Relaxed structures from a DFT study of a Si dangling bond (backed by two Si and one O) near the interface of HfO2/SiO2 on Si(001) (model 2)

They can include metastable forms and reference structures, such as a clean host or a free molecule. Learned potentials proposed many of the starting structures, and made any amorphous part.

A reaction's end (H5Hf33O130Si122, charge +1), relaxed in r2SCAN:
290
Lattice="10.8885 0 0 0 10.8885 0 -0.2638 -0.329 39.0348" pbc="T T T"
O 7.95 7.989 0.189
O 2.74 8.074 0.246
O 2.661 2.579 0.344
Si 9.021 9.181 0.538
Si 7.352 1.631 0.615
Si 1.652 6.894 0.568
Si 1.569 1.427 0.717
Si 8.969 3.444 0.698
Si 6.835 6.884 0.658
Si 3.844 9.196 0.717
Si 3.743 3.718 0.777
Si 10.776 8.026 1.712
Si 5.461 2.528 1.835
Si 10.766 2.538 1.939
Si 8.023 5.241 1.89
Si 2.615 5.318 2.05
Si 2.669 10.733 2.019
Si 8.09 10.764 2.024
Si 5.365 8.039 2.062
Si 9.458 6.644 3.18
Si 1.215 9.344 3.241
Si 4.088 1.211 3.293
Si 1.202 3.948 3.324
Si 6.69 3.923 3.304
Si 9.513 1.156 3.372
Si 4.018 6.637 3.384
Si 6.695 9.441 3.381
Si 2.658 2.582 4.615
Si 8.092 2.56 4.644
Si 2.598 8.016 4.643
Si 8.109 8.009 4.61
Si 5.36 5.259 4.711
Si 10.756 5.32 4.661
Si 10.839 10.685 4.708
Si 5.343 10.761 4.745
Si 1.32 1.204 6.005
Si 6.737 1.23 6.047
Si 9.421 3.935 6.023
Si 1.26 6.655 6.016
Si 6.742 6.651 6.004
Si 9.444 9.345 6.038
Si 3.954 9.369 6.035
Si 3.982 3.918 6.051
Si 5.376 2.58 7.406
Si 10.822 2.568 7.351
Si 2.62 5.303 7.384
Si 8.072 5.294 7.39
Si 5.347 7.998 7.36
Si 10.804 7.994 7.4
Si 2.63 10.737 7.406
Si 8.081 10.731 7.383
Si 4.013 1.204 8.736
Si 9.451 1.216 8.725
Si 1.268 3.939 8.74
Si 6.713 9.351 8.724
Si 6.726 3.953 8.779
Si 9.437 6.639 8.753
Si 3.988 6.653 8.758
Si 1.262 9.367 8.761
Si 2.661 2.587 10.066
Si 8.136 2.603 10.115
Si 5.348 5.302 10.134
Si 10.778 5.28 10.118
Si 2.632 8.025 10.136
Si 8.067 7.992 10.101
Si 5.368 10.719 10.075
Si 10.753 10.704 10.095
Si 1.26 1.21 11.343
Si 6.752 1.197 11.384
Si 4.003 3.919 11.483
Si 6.73 6.649 11.498
Si 1.229 6.656 11.475
Si 4.036 9.378 11.482
Si 9.378 9.362 11.494
Si 9.471 3.954 11.563
Si 2.634 -0.058 12.715
Si 0.045 2.543 12.809
Si 5.434 2.516 12.765
Si 2.596 5.288 12.803
Si 8.002 10.737 12.833
Si 8.044 5.302 12.934
Si 5.421 8.045 12.871
Si 10.672 7.958 12.878
Si 1.423 9.252 13.938
Si 9.439 1.237 14.067
Si 3.979 1.268 14.117
Si 4.038 6.606 14.103
Si 6.714 3.828 14.252
Si 1.371 3.868 14.254
Si 6.646 9.489 14.337
Si 9.325 6.682 14.402
H 0.893 10.165 15.175
Si 4.965 4.896 15.357
Si 10.538 4.928 15.416
Si 2.865 8.126 15.396
Si 3.384 3.129 15.458
Si 8.346 2.68 15.557
Si 4.869 10.553 15.574
Si 10.374 -0.123 15.678
Si 8.23 8.438 15.715
O 9.417 3.854 15.926
O 3.857 9.306 15.934
O 9.514 9.446 16.008
O 2.019 7.493 16.619
O 0.452 5.323 16.749
H 5.27 5.264 16.768
H 0.078 0.444 16.913
O 8.065 1.848 16.93
O 5.04 0.419 17.01
O 3.781 2.72 17.019
O 7.531 8.325 17.196
Si 1.178 6.481 17.558
Si 4.644 1.701 17.945
O 0.003 7.34 18.237
Si 7.608 1.46 18.459
O 2.172 5.659 18.534
O 7.543 10.712 18.5
O 6.095 2.096 18.591
Si 7.568 9.1 18.642
O 3.871 7.492 19.095
O 3.595 1.515 19.185
O 8.917 8.649 19.403
O 4.217 10.009 19.436
O 8.66 2.032 19.543
O 6.331 8.518 19.531
Si 10.337 7.901 19.645
Si 3.083 6.221 19.737
Si 4.757 8.571 19.916
Si 3.638 0.351 20.285
O 4.211 5.216 20.259
O 0.583 8.778 20.31
O 10.461 3.827 20.571
O 9.936 6.604 20.594
Si 9.652 2.42 20.823
O 6.81 5.795 20.816
O 2.019 6.577 20.93
O 2.22 -0.111 20.96
O 10.734 1.17 21.007
Si 5.427 5.135 21.326
O 4.569 0.714 21.537
O 4.254 8.392 21.46
O 5.549 3.579 21.703
O 6.971 10.47 21.714
Hf 8.269 6.695 21.785
Hf 1.945 8.521 21.77
Si 1.011 0.558 21.942
Hf 0.26 5.247 21.859
O 8.764 2.471 22.185
O 9.117 8.644 22.221
Si 5.703 0.233 22.542
O 6.838 7.979 22.683
Si 7.727 9.378 22.667
O 0.665 10.03 22.707
O 5.085 5.792 22.825
O 1.677 1.587 22.944
O 9.237 5.439 22.881
O 0.573 7.378 22.997
O 0.022 3.687 23.055
O 2.045 5.041 23.146
O 6.121 1.502 23.468
Hf 5.421 3.508 23.646
O 2.927 8.215 23.565
Hf 4.932 7.73 23.667
O 5.418 10.002 23.713
Hf 9.14 3.338 23.942
O 8.201 10.108 24.032
Hf 1.643 3.203 24.142
Hf 10.362 8.893 24.076
O 3.693 2.773 24.323
O 7.217 3.996 24.281
Hf 1.958 6.579 24.503
O 8.944 7.749 25.004
Hf 6.72 0.372 25.238
O -0.103 2.424 25.224
O 3.822 6.541 25.195
O 8.287 1.864 25.278
O 6.156 7.5 25.318
O 0.642 5.232 25.352
O 0.106 10.275 25.441
O 0.655 7.842 25.642
O 5.224 4.335 25.867
O 9.106 4.484 25.932
O 5.848 1.924 26.144
Hf 9.967 6.346 26.137
O 2.074 3.368 26.157
Hf 9.826 0.841 26.298
Hf 3.924 2.67 26.439
Hf 7.185 3.585 26.407
Hf 7.475 8.541 26.515
O 5.741 10.008 26.459
O 8.24 10.461 26.534
Hf 5.167 6.245 26.773
Hf 0.244 3.718 27.04
O 3.314 0.875 27.194
Hf 1.238 9.46 27.189
O 3.109 8.707 27.294
O 6.857 5.219 27.537
O 8.947 7.526 27.512
O 9.736 2.338 27.69
O 0.058 0.058 27.903
O -0.144 5.566 27.874
O 6.219 7.742 27.886
O 3.816 6.089 28.247
Hf 4.526 10.05 28.152
O 7.246 2.777 28.307
O 3.867 3.365 28.343
O 1.127 2.689 28.526
O 0.754 8.057 28.513
O 6.469 10.051 29.107
Hf 2.836 1.705 29.156
Hf 2.729 7.597 29.248
O 2.359 10.216 29.178
Hf 9.926 7.118 29.315
O 4.644 0.812 29.374
Hf 10.482 1.376 29.455
Hf 7.173 4.47 29.533
O 8.609 0.71 29.613
Hf 6.614 1.247 29.566
O 8.887 5.418 29.745
O 4.415 8.556 29.681
Hf 6.364 8.06 29.949
Hf 4.107 4.645 30.009
O 5.903 5.968 30.001
O 8.509 8.362 30.114
O 5.672 3.145 30.272
O 1.426 1.228 30.52
O 2.694 5.942 30.512
O 2.907 3.152 30.824
O 10.488 10.407 30.79
O 10.466 2.838 31.043
O -0.162 6.436 31.017
O 1.863 8.197 31.052
Hf 1.62 10.166 31.182
Hf 8.511 10.271 31.234
O 7.85 3.798 31.383
O 7.034 1.083 31.502
Hf 9.698 4.709 31.579
O 6.745 9.202 31.687
Hf 1.362 2.693 32.028
O 3.371 10.405 32.044
O 4.931 4.677 32.148
Hf 1.562 6.513 32.246
Hf 6.159 2.833 32.328
O 0.81 4.568 32.486
O 5.428 7.365 32.539
O 1.105 0.702 32.915
O 4.742 1.565 32.935
Si 4.758 5.972 33.137
Si 6.176 8.698 33.129
O 8.855 10.318 33.208
Si 4.186 0.105 33.298
O 9.01 5.39 33.286
O 3.201 6.254 33.351
O 0.591 7.607 33.58
O 5.253 9.855 33.774
O 6.608 3.324 34.18
O 7.402 8.404 34.156
Si 1.654 0.894 34.425
O 1.585 2.594 34.377
O 5.625 5.759 34.475
O 3.138 0.314 34.562
Si 8.549 9.516 34.579
Si 9.254 5.15 34.852
O 10.194 3.811 35.001
Si 0.048 7.646 35.083
Si 6.422 4.546 35.194
O 9.913 8.898 35.221
Si 0.808 3.56 35.516
O 10.063 6.359 35.525
O 0.736 0.385 35.641
O 1.648 4.895 35.743
O 7.891 4.997 35.698
O 7.899 10.388 35.805
O 1.347 7.55 36.094
O 5.505 4.255 36.495
Si 1.942 6.169 36.719
O 0.739 2.662 36.862
O 3.559 6.186 36.914
Si 0.222 1.128 36.994
O 9.509 1.091 37.1
Si 8.342 -0.022 37.276
Si 4.692 5.187 37.525
O 7.109 0.67 38.105
O 1.162 5.879 38.135
O 8.986 9.648 38.163
O 0.843 0.451 38.321
H 9.086 3.51 38.352
O 5.757 6.064 38.376
O 3.934 4.123 38.457
H 4.212 9.463 38.547

A reaction's end (H5Hf33O130Si122, charge +1), relaxed in r2SCAN:
290
Lattice="10.8885 0 0 0 10.8885 0 -0.2638 -0.329 39.0348" pbc="T T T"
O 7.952 7.987 0.185
O 2.741 8.071 0.241
O 2.663 2.576 0.34
Si 9.023 9.179 0.535
Si 7.353 1.629 0.612
Si 1.653 6.891 0.564
Si 1.57 1.425 0.714
Si 8.97 3.442 0.693
Si 6.837 6.882 0.654
Si 3.845 9.193 0.712
Si 3.745 3.715 0.774
Si 10.778 8.023 1.708
Si 5.463 2.525 1.831
Si 10.767 2.536 1.934
Si 8.025 5.239 1.885
Si 2.617 5.315 2.046
Si 2.67 10.73 2.016
Si 8.093 10.762 2.021
Si 5.367 8.037 2.057
Si 9.46 6.641 3.175
Si 1.217 9.34 3.237
Si 4.09 1.208 3.288
Si 1.203 3.946 3.319
Si 6.692 3.92 3.3
Si 9.516 1.154 3.367
Si 4.02 6.634 3.379
Si 6.696 9.438 3.376
Si 2.66 2.579 4.61
Si 8.094 2.557 4.639
Si 2.6 8.013 4.639
Si 8.111 8.006 4.603
Si 5.362 5.256 4.705
Si 10.758 5.317 4.657
Si 10.841 10.681 4.703
Si 5.344 10.758 4.741
Si 1.324 1.199 5.999
Si 6.739 1.227 6.042
Si 3.984 3.917 6.045
Si 9.424 3.932 6.018
Si 6.745 6.648 5.997
Si 1.261 6.652 6.012
Si 9.445 9.343 6.031
Si 3.957 9.365 6.031
Si 10.825 2.561 7.342
Si 5.377 2.578 7.399
Si 2.623 5.3 7.38
Si 8.074 5.291 7.383
Si 5.35 7.994 7.354
Si 10.805 7.994 7.391
Si 2.634 10.734 7.403
Si 8.082 10.726 7.378
Si 4.019 1.202 8.734
Si 9.454 1.211 8.717
Si 1.273 3.929 8.73
Si 9.436 6.641 8.743
Si 6.714 9.348 8.72
Si 6.725 3.951 8.772
Si 3.991 6.651 8.754
Si 1.264 9.363 8.755
Si 2.666 2.582 10.066
Si 8.138 2.6 10.103
Si 5.349 5.299 10.13
Si 10.78 5.276 10.093
Si 2.638 8.025 10.13
Si 8.066 7.989 10.098
Si 5.367 10.71 10.074
Si 10.755 10.702 10.089
Si 1.265 1.201 11.34
Si 6.755 1.198 11.376
Si 1.238 6.634 11.448
Si 4.011 3.914 11.484
Si 9.469 3.963 11.539
Si 6.723 6.65 11.498
Si 9.391 9.347 11.49
Si 4.027 9.388 11.486
Si 2.617 -0.073 12.73
Si 5.44 2.511 12.768
Si 0.043 2.559 12.776
Si 2.6 5.287 12.798
Si 8.005 10.726 12.825
Si 8.045 5.3 12.921
Si 10.707 7.936 12.85
Si 5.407 8.047 12.868
Si 1.358 9.324 14.036
Si 3.971 1.27 14.11
Si 9.434 1.29 14.059
Si 4.007 6.631 14.114
Si 1.369 3.864 14.242
Si 6.716 3.833 14.252
Si 6.638 9.49 14.334
Si 9.335 6.681 14.375
Si 10.502 10.407 15.023
Si 4.955 4.909 15.347
Si 10.544 4.934 15.404
Si 2.83 8.152 15.426
Si 3.383 3.13 15.453
Si 8.342 2.695 15.589
Si 4.865 10.564 15.572
Si 8.233 8.435 15.697
O 9.424 3.864 15.929
O 3.861 9.313 15.935
O 9.527 9.476 15.904
O 0.47 5.335 16.728
O 2.041 7.501 16.673
H 5.263 5.263 16.762
O 5.045 0.427 17.008
O 8.043 1.884 16.956
O 3.782 2.725 17.017
O 7.586 8.346 17.196
H 0.607 0.675 17.613
Si 1.174 6.478 17.574
H 0.677 -0.05 17.776
Si 4.638 1.704 17.947
O -0.019 7.327 18.239
Si 7.599 1.469 18.477
O 7.542 10.721 18.513
O 6.081 2.094 18.615
O 2.151 5.648 18.559
Si 7.578 9.111 18.648
O 3.871 7.478 19.096
O 3.582 1.51 19.181
O 8.915 8.654 19.426
O 4.203 10.001 19.428
O 6.326 8.519 19.511
O 8.654 2.038 19.56
Si 3.081 6.214 19.747
Si 10.334 7.898 19.652
Si 4.754 8.566 19.908
Si 3.635 0.346 20.28
O 4.21 5.208 20.266
O 0.592 8.772 20.303
O 10.461 3.829 20.578
O 9.938 6.603 20.604
Si 9.651 2.421 20.834
O 6.812 5.795 20.821
O 2.024 6.576 20.945
O 2.219 -0.112 20.963
O 10.734 1.172 21.014
Si 5.429 5.132 21.331
O 4.574 0.706 21.527
O 4.257 8.393 21.456
O 5.553 3.578 21.708
O 6.976 10.465 21.714
Hf 8.27 6.692 21.793
Hf 1.949 8.521 21.773
Si 1.012 0.557 21.947
Hf 0.263 5.246 21.867
O 8.765 2.471 22.197
O 9.121 8.64 22.229
Si 5.704 0.228 22.538
O 6.841 7.977 22.686
Si 7.731 9.376 22.67
O 0.665 10.027 22.708
O 5.087 5.791 22.828
O 9.24 5.437 22.89
O 1.68 1.583 22.951
O 0.576 7.377 23.003
O 0.025 3.684 23.059
O 2.047 5.039 23.153
O 6.122 1.497 23.466
O 2.931 8.215 23.566
Hf 5.424 3.502 23.651
Hf 4.935 7.729 23.67
O 5.418 9.999 23.712
Hf 9.144 3.34 23.951
O 8.202 10.108 24.034
Hf 1.646 3.201 24.147
Hf 10.365 8.892 24.081
O 3.695 2.771 24.326
O 7.219 3.995 24.286
Hf 1.961 6.579 24.507
O 8.946 7.75 25.009
Hf 6.722 0.371 25.238
O -0.101 2.424 25.23
O 3.824 6.542 25.199
O 8.289 1.863 25.282
O 6.159 7.499 25.321
O 0.642 5.233 25.356
O 0.109 10.276 25.445
O 0.658 7.842 25.647
O 5.225 4.334 25.871
O 9.107 4.484 25.939
O 5.849 1.925 26.14
Hf 9.969 6.347 26.142
O 2.076 3.37 26.161
Hf 9.827 0.84 26.302
Hf 3.925 2.669 26.442
Hf 7.186 3.585 26.41
Hf 7.476 8.541 26.52
O 5.743 10.008 26.46
O 8.242 10.461 26.536
Hf 5.168 6.244 26.776
Hf 0.247 3.718 27.045
O 3.315 0.873 27.196
Hf 1.242 9.461 27.193
O 3.111 8.704 27.297
O 6.858 5.218 27.541
O 8.948 7.525 27.517
O 9.738 2.338 27.694
O 0.059 0.057 27.906
O -0.141 5.566 27.879
O 6.218 7.742 27.89
O 3.817 6.086 28.25
Hf 4.529 10.047 28.154
O 7.246 2.775 28.308
O 3.869 3.361 28.346
O 1.129 2.688 28.529
O 0.756 8.058 28.517
O 6.471 10.048 29.109
Hf 2.837 1.702 29.158
O 2.361 10.217 29.179
Hf 9.928 7.117 29.319
Hf 2.731 7.594 29.25
O 4.646 0.81 29.375
Hf 10.483 1.375 29.458
Hf 7.174 4.468 29.535
O 8.611 0.708 29.614
Hf 6.616 1.244 29.567
O 8.888 5.417 29.748
O 4.415 8.554 29.685
Hf 4.109 4.642 30.011
O 5.905 5.966 30.004
Hf 6.364 8.057 29.954
O 8.509 8.359 30.118
O 5.674 3.142 30.274
O 1.427 1.226 30.522
O 2.695 5.939 30.514
O 2.909 3.149 30.827
O 10.49 10.404 30.791
O 10.467 2.836 31.046
O -0.16 6.434 31.02
O 1.866 8.195 31.054
Hf 1.621 10.164 31.184
Hf 8.512 10.268 31.234
O 7.852 3.796 31.385
O 7.036 1.082 31.503
Hf 9.7 4.708 31.582
O 6.744 9.203 31.689
Hf 1.363 2.691 32.031
O 3.373 10.404 32.045
O 4.932 4.674 32.15
Hf 1.564 6.511 32.248
Hf 6.162 2.83 32.33
O 0.812 4.567 32.488
O 5.432 7.362 32.537
O 1.105 0.699 32.915
O 4.745 1.561 32.939
Si 4.76 5.971 33.137
Si 6.177 8.696 33.13
O 8.857 10.315 33.208
Si 4.188 0.102 33.3
O 9.011 5.389 33.288
O 3.204 6.254 33.352
O 0.593 7.607 33.581
O 5.252 9.85 33.776
O 6.613 3.322 34.181
O 7.404 8.401 34.156
Si 1.655 0.891 34.425
O 1.585 2.591 34.377
O 5.63 5.759 34.475
O 3.138 0.311 34.563
Si 8.55 9.513 34.579
Si 9.256 5.149 34.853
O 10.196 3.809 35.001
Si 0.05 7.645 35.084
Si 6.425 4.545 35.193
O 9.914 8.896 35.222
Si 0.809 3.558 35.515
O 10.065 6.357 35.526
O 0.735 0.383 35.64
O 1.65 4.892 35.741
O 7.893 4.996 35.7
O 7.899 10.387 35.803
O 1.349 7.548 36.093
O 5.506 4.252 36.493
Si 1.944 6.166 36.717
O 0.74 2.66 36.861
O 3.561 6.184 36.911
Si 0.222 1.126 36.993
O 9.51 1.091 37.099
Si 8.343 -0.024 37.274
Si 4.693 5.184 37.523
O 7.11 0.667 38.102
O 1.164 5.875 38.132
O 8.988 9.646 38.16
O 0.844 0.448 38.319
H 9.086 3.508 38.347
O 5.759 6.061 38.372
O 3.935 4.12 38.454
H 4.213 9.46 38.542

A reaction's end (H5Hf33O130Si122, charge +1), relaxed in r2SCAN:
290
Lattice="10.8885 0 0 0 10.8885 0 -0.2638 -0.329 39.0348" pbc="T T T"
O 7.951 7.987 0.189
O 2.741 8.072 0.246
O 2.663 2.577 0.344
Si 9.022 9.179 0.539
Si 7.353 1.63 0.616
Si 1.653 6.892 0.568
Si 1.57 1.426 0.716
Si 8.97 3.443 0.698
Si 6.836 6.882 0.658
Si 3.844 9.194 0.718
Si 3.745 3.716 0.778
Si 10.777 8.024 1.712
Si 5.462 2.526 1.835
Si 10.767 2.537 1.938
Si 8.024 5.24 1.89
Si 2.617 5.316 2.05
Si 2.669 10.731 2.021
Si 8.092 10.763 2.025
Si 5.366 8.037 2.063
Si 9.459 6.642 3.18
Si 1.215 9.341 3.242
Si 4.089 1.209 3.293
Si 1.203 3.946 3.323
Si 6.691 3.921 3.305
Si 9.516 1.155 3.372
Si 4.019 6.635 3.384
Si 6.696 9.439 3.381
Si 2.659 2.58 4.616
Si 8.093 2.558 4.644
Si 2.6 8.014 4.644
Si 8.11 8.007 4.61
Si 5.361 5.257 4.711
Si 10.758 5.318 4.661
Si 10.841 10.682 4.709
Si 5.344 10.759 4.746
Si 1.326 1.196 6.005
Si 6.737 1.229 6.047
Si 9.424 3.932 6.022
Si 6.744 6.65 6.005
Si 1.26 6.654 6.017
Si 9.442 9.346 6.039
Si 3.958 9.366 6.036
Si 3.982 3.918 6.051
Si 10.825 2.56 7.345
Si 5.375 2.578 7.405
Si 2.621 5.302 7.387
Si 8.074 5.291 7.389
Si 5.349 7.995 7.362
Si 10.806 7.997 7.397
Si 2.638 10.734 7.412
Si 8.077 10.728 7.387
Si 4.025 1.2 8.746
Si 9.453 1.213 8.723
Si 1.271 3.925 8.732
Si 9.436 6.643 8.747
Si 6.709 9.351 8.733
Si 6.722 3.952 8.776
Si 3.988 6.655 8.761
Si 1.266 9.364 8.762
Si 2.666 2.58 10.07
Si 8.133 2.599 10.109
Si 5.347 5.302 10.134
Si 10.785 5.277 10.092
Si 2.634 8.025 10.142
Si 8.067 7.993 10.103
Si 5.368 10.711 10.101
Si 10.755 10.704 10.092
Si 1.265 1.2 11.346
Si 6.775 1.192 11.405
Si 4.013 3.91 11.483
Si 9.451 3.98 11.535
Si 1.233 6.629 11.454
Si 6.719 6.659 11.498
Si 9.408 9.338 11.493
Si 4.009 9.394 11.51
Si 2.59 -0.071 12.767
Si 5.438 2.509 12.773
Si 0.049 2.587 12.762
Si 2.603 5.283 12.796
Si 8.036 5.316 12.931
Si 10.718 7.93 12.854
Si 5.408 8.052 12.874
Si 8.031 10.698 12.852
Si 9.363 1.377 13.984
Si 1.299 9.317 14.045
Si 3.964 1.279 14.117
Si 4.009 6.63 14.108
Si 1.361 3.88 14.251
Si 6.691 3.856 14.251
Si 9.331 6.698 14.378
Si 6.636 9.488 14.35
H 10.378 0.785 15.115
Si 4.94 4.923 15.36
Si 10.532 4.951 15.411
Si 2.821 8.159 15.384
Si 3.377 3.138 15.461
Si 8.318 2.735 15.584
Si 4.856 10.566 15.573
Si 8.234 8.444 15.712
Si -0.024 10.257 15.686
O 9.407 3.89 15.945
O 3.847 9.318 15.918
O 9.487 9.488 15.997
O 2.03 7.512 16.643
O 0.465 5.342 16.733
H 5.262 5.276 16.771
H 0.554 -0.08 16.935
O 8.055 1.873 16.931
O 5.032 0.424 17.012
O 3.781 2.729 17.021
O 7.546 8.323 17.197
Si 1.181 6.492 17.561
Si 4.639 1.707 17.947
O -0.007 7.351 18.228
Si 7.605 1.465 18.458
O 2.16 5.663 18.545
O 7.538 10.719 18.494
O 6.09 2.099 18.594
Si 7.57 9.107 18.639
O 3.874 7.488 19.098
O 3.59 1.518 19.186
O 8.917 8.661 19.407
O 4.211 10.008 19.435
O 8.658 2.035 19.542
O 6.331 8.524 19.525
Si 10.334 7.906 19.644
Si 3.082 6.222 19.742
Si 4.758 8.572 19.915
Si 3.636 0.351 20.284
O 4.206 5.211 20.261
O 0.587 8.778 20.306
O 10.46 3.83 20.571
O 9.935 6.607 20.59
Si 9.651 2.422 20.822
O 6.806 5.798 20.813
O 2.021 6.58 20.937
O 2.218 -0.11 20.961
O 10.732 1.172 21.005
Si 5.425 5.134 21.326
O 4.569 0.713 21.535
O 4.257 8.396 21.461
O 5.551 3.58 21.703
O 6.972 10.471 21.713
Hf 8.266 6.697 21.78
Hf 1.946 8.524 21.771
Si 1.009 0.56 21.942
Hf 0.258 5.25 21.859
O 8.764 2.473 22.185
O 9.117 8.644 22.22
Si 5.703 0.234 22.54
O 6.838 7.979 22.682
Si 7.728 9.379 22.666
O 0.662 10.032 22.706
O 5.084 5.792 22.824
O 1.674 1.589 22.944
O 9.234 5.442 22.877
O 0.572 7.38 22.998
O 0.02 3.691 23.056
O 2.044 5.042 23.146
O 6.12 1.503 23.467
Hf 5.42 3.509 23.646
O 2.927 8.218 23.566
Hf 4.932 7.731 23.666
O 5.418 10.003 23.713
Hf 9.138 3.339 23.942
O 8.201 10.108 24.031
Hf 1.642 3.205 24.142
Hf 10.361 8.894 24.076
O 3.692 2.774 24.322
O 7.216 3.997 24.281
Hf 1.958 6.581 24.503
O 8.944 7.751 25.005
Hf 6.719 0.373 25.237
O -0.104 2.425 25.224
O 3.822 6.542 25.195
O 8.286 1.865 25.277
O 6.155 7.501 25.318
O 0.642 5.233 25.352
O 0.106 10.277 25.441
O 0.654 7.843 25.643
O 5.223 4.336 25.867
O 9.105 4.485 25.932
O 5.847 1.925 26.142
Hf 9.966 6.348 26.138
O 2.073 3.369 26.157
Hf 9.825 0.842 26.298
Hf 3.923 2.671 26.438
Hf 7.184 3.586 26.406
Hf 7.475 8.542 26.515
O 5.741 10.009 26.459
O 8.24 10.462 26.533
Hf 5.166 6.246 26.772
Hf 0.244 3.719 27.04
O 3.314 0.876 27.194
Hf 1.238 9.461 27.188
O 3.108 8.707 27.294
O 6.856 5.22 27.537
O 8.946 7.527 27.513
O 9.736 2.338 27.69
O 0.057 0.059 27.902
O -0.145 5.566 27.874
O 6.218 7.743 27.886
O 3.815 6.089 28.247
Hf 4.526 10.051 28.152
O 7.245 2.778 28.306
O 3.866 3.365 28.343
O 1.126 2.69 28.526
O 0.753 8.058 28.513
O 6.469 10.051 29.107
Hf 2.835 1.706 29.156
Hf 2.728 7.598 29.248
O 2.359 10.217 29.178
Hf 9.926 7.119 29.316
O 4.644 0.813 29.374
Hf 10.482 1.376 29.455
Hf 7.172 4.471 29.532
O 8.609 0.71 29.613
Hf 6.614 1.247 29.565
O 8.886 5.419 29.745
O 4.414 8.556 29.681
Hf 6.363 8.061 29.949
Hf 4.107 4.646 30.009
O 5.903 5.969 30.001
O 8.508 8.363 30.114
O 5.672 3.145 30.272
O 1.426 1.228 30.519
O 2.693 5.943 30.512
O 2.907 3.153 30.824
O 10.488 10.408 30.79
O 10.465 2.838 31.043
O -0.162 6.436 31.017
O 1.862 8.197 31.052
Hf 1.62 10.167 31.182
Hf 8.511 10.272 31.234
O 7.85 3.798 31.383
O 7.034 1.084 31.502
Hf 9.698 4.709 31.579
O 6.745 9.203 31.687
Hf 1.362 2.693 32.028
O 3.371 10.406 32.044
O 4.931 4.677 32.148
Hf 1.562 6.513 32.246
Hf 6.159 2.834 32.328
O 0.81 4.569 32.486
O 5.428 7.366 32.539
O 1.104 0.701 32.914
O 4.742 1.565 32.935
Si 4.758 5.973 33.137
Si 6.176 8.698 33.129
O 8.855 10.318 33.208
Si 4.187 0.105 33.297
O 9.01 5.389 33.287
O 3.201 6.254 33.35
O 0.592 7.607 33.581
O 5.253 9.855 33.773
O 6.608 3.324 34.18
O 7.402 8.404 34.156
Si 1.654 0.894 34.424
O 1.584 2.594 34.377
O 5.625 5.759 34.475
O 3.137 0.314 34.561
Si 8.549 9.516 34.579
Si 9.254 5.15 34.852
O 10.194 3.811 35.002
Si 0.048 7.646 35.084
Si 6.422 4.546 35.193
O 9.913 8.898 35.221
Si 0.808 3.559 35.516
O 10.063 6.359 35.526
O 0.736 0.385 35.641
O 1.648 4.894 35.743
O 7.891 4.997 35.698
O 7.899 10.387 35.806
O 1.347 7.549 36.094
O 5.505 4.254 36.495
Si 1.942 6.168 36.719
O 0.739 2.661 36.862
O 3.559 6.185 36.915
Si 0.222 1.127 36.994
O 9.51 1.09 37.101
Si 8.343 -0.024 37.277
Si 4.692 5.186 37.525
O 7.11 0.668 38.106
O 1.163 5.878 38.135
O 8.987 9.646 38.163
O 0.845 0.45 38.32
H 9.086 3.51 38.352
O 5.757 6.063 38.376
O 3.935 4.121 38.457
H 4.212 9.462 38.548
